Relaxed structures: F-43m BN(110) on Pnna SnWO4(010)

6 cells of BN(110) on 2 of SnWO4(010), with [1-10] along [001]; the film is strained by +2.7% and −2.5% in the plane and −0.3% along its normal. The learned potential PET-MAD placed the film on the substrate, for up to three pairs of terminations. DFT then relaxed up to 6 Å on each side of the interface, with the rest of the substrate held and the rest of the film rigid, and the same atoms of each slab alone.

The interface (B66N66O64Sn16W16), relaxed in r2SCAN+rVV10:
228
Lattice="4.9797 0 0 0 11.1277 0 0 0 50.4" pbc="T T F"
Sn 3.763 3.904 6.567
Sn 3.763 9.468 6.567
O 4.376 2.086 7.416
O 4.376 7.65 7.416
O 0.465 4.723 7.464
O 0.465 10.286 7.464
O 2.319 0.748 8.548
O 2.748 3.66 8.504
O 2.319 6.312 8.548
O 2.748 9.224 8.504
W 3.699 1.724 9.081
W 1.234 4.558 9.123
W 3.699 7.288 9.081
W 1.234 10.122 9.123
O 4.814 0.427 9.658
O 0.26 3.183 9.69
O 4.814 5.991 9.658
O 0.26 8.746 9.69
O 2.979 2.248 10.751
O 1.988 5.019 10.814
O 2.979 7.812 10.751
O 1.988 10.583 10.814
Sn 1.387 1.391 11.982
Sn 3.593 4.173 11.982
Sn 1.387 6.955 11.982
Sn 3.593 9.737 11.982
O 2.982 0.553 13.198
O 1.998 3.335 13.198
O 2.982 6.117 13.198
O 1.998 8.899 13.198
O 0.001 2.081 14.341
O 4.978 4.863 14.341
O 0.001 7.645 14.341
O 4.978 10.427 14.341
W 3.735 0.894 14.899
W 1.245 3.675 14.899
W 3.735 6.457 14.899
W 1.245 9.239 14.899
O 2.489 2.081 15.456
O 2.491 4.863 15.456
O 2.489 7.645 15.456
O 2.491 10.427 15.456
O 4.487 0.553 16.599
O 0.492 3.335 16.599
O 4.487 6.117 16.599
O 0.492 8.899 16.599
Sn 1.103 1.391 17.815
Sn 3.877 4.173 17.815
Sn 1.103 6.955 17.815
Sn 3.877 9.737 17.815
O 4.487 2.229 19.032
O 0.492 5.011 19.032
O 4.487 7.793 19.032
O 0.492 10.575 19.032
O 2.489 0.701 20.174
O 2.491 3.483 20.174
O 2.489 6.264 20.174
O 2.491 9.046 20.174
W 3.735 1.888 20.732
W 1.245 4.67 20.732
W 3.735 7.452 20.732
W 1.245 10.234 20.732
O 0.001 0.701 21.289
O 4.978 3.483 21.289
O 0.001 6.264 21.289
O 4.978 9.046 21.289
O 2.982 2.229 22.432
O 1.998 5.011 22.432
O 2.982 7.793 22.432
O 1.998 10.575 22.432
Sn 1.387 1.391 23.649
Sn 3.593 4.173 23.649
Sn 1.387 6.955 23.649
Sn 3.593 9.737 23.649
O 3.024 6.102 24.726
O 1.973 3.279 24.802
O 2.991 0.566 24.893
O 1.998 8.97 24.959
O 0.21 5.199 25.908
O 4.726 2.363 25.966
O 4.701 7.993 25.988
O 0.097 10.661 26.214
W 3.738 6.574 26.44
W 1.276 3.841 26.457
W 3.757 0.987 26.577
W 1.305 9.345 26.682
O 2.701 4.764 26.949
O 2.167 7.399 26.949
O 2.203 1.954 27.148
O 2.609 10.424 27.231
O 0.577 3.642 28.155
O 4.305 6.375 28.166
O 4.462 1.042 28.303
O 0.786 8.788 28.361
Sn 1.218 6.757 28.948
Sn 1.192 1.928 29.033
N 0.261 0.2 31.235
N 2.765 0.2 31.221
N 0.273 3.956 31.198
N 2.761 3.961 31.195
N 0.281 7.712 31.193
N 2.76 7.719 31.205
B 1.515 0.964 31.278
B 4 0.887 31.408
B 4.005 4.641 31.393
B 1.518 4.664 31.375
B 1.525 8.416 31.45
B 4.005 8.403 31.414
N 1.519 2.059 32.416
N 4.008 2.055 32.407
B 0.278 2.951 32.395
B 2.76 2.951 32.389
N 1.516 5.787 32.406
N 4.006 5.788 32.395
B 0.274 6.682 32.402
B 2.759 6.686 32.395
N 4.009 9.485 32.445
B 0.27 10.394 32.425
B 2.761 10.395 32.417
N 1.515 9.498 32.456
N 0.271 0.197 33.738
N 2.758 0.195 33.736
B 1.514 1.122 33.726
B 4.004 1.113 33.744
N 0.273 3.907 33.723
N 2.764 3.908 33.723
B 1.519 4.821 33.741
B 4.009 4.822 33.741
N 0.275 7.609 33.725
N 2.761 7.612 33.73
B 4.007 8.537 33.746
B 1.518 8.539 33.752
N 1.516 2.057 34.995
N 4.006 2.057 34.995
B 0.272 2.985 34.995
B 2.762 2.985 34.995
N 1.516 5.766 34.995
N 4.006 5.766 34.995
B 0.272 6.694 34.995
B 2.762 6.694 34.995
N 1.516 9.475 34.995
N 4.006 9.475 34.995
B 0.272 10.403 34.995
B 2.762 10.403 34.995
N 0.271 0.202 36.267
N 2.761 0.202 36.267
B 1.517 1.13 36.267
B 4.006 1.13 36.267
N 0.271 3.911 36.267
N 2.761 3.911 36.267
B 1.517 4.839 36.267
B 4.006 4.839 36.267
N 0.271 7.621 36.267
N 2.761 7.621 36.267
B 1.517 8.549 36.267
B 4.006 8.549 36.267
N 1.516 2.057 37.539
N 4.006 2.057 37.539
B 0.272 2.985 37.539
B 2.762 2.985 37.539
N 1.516 5.766 37.539
N 4.006 5.766 37.539
B 0.272 6.694 37.539
B 2.762 6.694 37.539
N 1.516 9.475 37.539
N 4.006 9.475 37.539
B 0.272 10.403 37.539
B 2.762 10.403 37.539
N 0.271 0.202 38.811
N 2.761 0.202 38.811
B 1.517 1.13 38.811
B 4.006 1.13 38.811
N 0.271 3.911 38.811
N 2.761 3.911 38.811
B 1.517 4.839 38.811
B 4.006 4.839 38.811
N 0.271 7.621 38.811
N 2.761 7.621 38.811
B 1.517 8.549 38.811
B 4.006 8.549 38.811
N 1.516 2.057 40.083
N 4.006 2.057 40.083
B 0.272 2.985 40.083
B 2.762 2.985 40.083
N 1.516 5.766 40.083
N 4.006 5.766 40.083
B 0.272 6.694 40.083
B 2.762 6.694 40.083
N 1.516 9.475 40.083
N 4.006 9.475 40.083
B 0.272 10.403 40.083
B 2.762 10.403 40.083
N 0.27 0.201 41.343
N 2.76 0.201 41.343
B 1.517 1.125 41.327
B 4.006 1.125 41.327
N 0.27 3.91 41.343
N 2.76 3.91 41.343
B 1.517 4.834 41.327
B 4.006 4.834 41.327
N 0.27 7.619 41.343
N 2.76 7.619 41.343
B 1.517 8.543 41.327
B 4.006 8.543 41.327
N 1.515 2.081 42.653
N 4.005 2.081 42.653
B 0.27 2.979 42.668
B 2.76 2.979 42.668
N 1.515 5.79 42.653
N 4.005 5.79 42.653
B 0.27 6.688 42.668
B 2.76 6.688 42.668
N 1.515 9.5 42.653
N 4.005 9.5 42.653
B 0.27 10.397 42.668
B 2.76 10.397 42.668
B 1.516 0.939 43.65
B 4.006 0.939 43.65
B 1.516 4.649 43.65
B 4.006 4.649 43.65
B 1.516 8.358 43.65
B 4.006 8.358 43.65
N 0.272 0.261 43.869
N 2.761 0.261 43.869
N 0.272 3.97 43.869
N 2.761 3.97 43.869
N 0.272 7.679 43.869
N 2.761 7.679 43.869
